Relaxed surfaces of ZnGeCu6 (P4/mmm)

Miller indices refer to the conventional cell with roughly a = 3.6 Å, c = 7.3 Å. A slab's termination, or an adsorbate's site, needn't be the most stable one. Unless it was free, the lattice is the bulk crystal's, which may come from another functional.

A (111) slab (60 Cu, 10 Ge and 10 Zn atoms), relaxed in r2SCAN+rVV10:
80
Lattice="5.1651 0 0 0 15.255 0 0 0 26.2902" pbc="T T F"
Zn 0 15.066 7.196
Cu 2.583 15.118 7.277
Cu 1.3 13.035 7.763
Cu 3.865 13.035 7.763
Cu 1.312 5.41 7.862
Cu 3.853 5.41 7.862
Ge 0 3.327 8.024
Ge 2.583 10.925 8.051
Cu 2.583 3.32 8.22
Cu 0 10.981 8.283
Cu 1.269 1.269 8.83
Cu 3.896 1.269 8.83
Cu 1.32 8.891 8.861
Cu 3.845 8.891 8.861
Zn 0 6.817 9.425
Cu 2.583 6.798 9.471
Cu 0 14.347 9.584
Zn 2.583 14.365 9.588
Cu 1.31 12.23 10.137
Cu 3.855 12.23 10.137
Cu 1.28 4.631 10.161
Cu 3.885 4.631 10.161
Cu 0 2.532 10.633
Ge 2.583 2.499 10.655
Ge 0 10.102 10.662
Cu 2.583 10.132 10.7
Cu 1.285 0.396 11.325
Cu 3.88 0.396 11.325
Cu 1.292 7.993 11.321
Cu 3.874 7.993 11.321
Cu 0 5.897 11.932
Zn 2.583 5.881 11.926
Zn 0 13.493 11.958
Cu 2.583 13.513 11.965
Cu 1.285 3.743 12.537
Cu 3.88 3.743 12.537
Cu 1.294 11.377 12.536
Cu 3.871 11.377 12.536
Ge 0 1.628 13.145
Cu 2.583 1.628 13.145
Cu 0 9.255 13.145
Ge 2.583 9.255 13.145
Cu 1.294 7.134 13.754
Cu 3.871 7.134 13.754
Cu 1.285 14.767 13.753
Cu 3.88 14.767 13.753
Zn 0 5.018 14.332
Cu 2.583 4.997 14.325
Cu 0 12.614 14.358
Zn 2.583 12.63 14.364
Cu 1.285 2.859 14.965
Cu 3.88 2.859 14.965
Cu 1.292 10.517 14.969
Cu 3.874 10.517 14.969
Ge 2.583 0.756 15.635
Ge 0 8.409 15.628
Cu 2.583 8.378 15.59
Cu 0 0.723 15.658
Cu 1.28 13.879 16.129
Cu 3.885 13.879 16.129
Cu 1.31 6.281 16.153
Cu 3.855 6.281 16.153
Zn 2.583 4.146 16.702
Cu 0 4.163 16.706
Cu 2.583 11.712 16.819
Zn 0 11.694 16.865
Cu 1.32 9.619 17.429
Cu 3.845 9.619 17.429
Cu 1.269 1.986 17.46
Cu 3.896 1.986 17.46
Cu 0 7.529 18.008
Cu 2.583 15.19 18.07
Ge 2.583 7.585 18.239
Ge 0 15.183 18.267
Cu 1.312 13.1 18.428
Cu 3.853 13.1 18.428
Cu 1.3 5.476 18.527
Cu 3.865 5.476 18.527
Cu 2.583 3.392 19.014
Zn 0 3.445 19.094
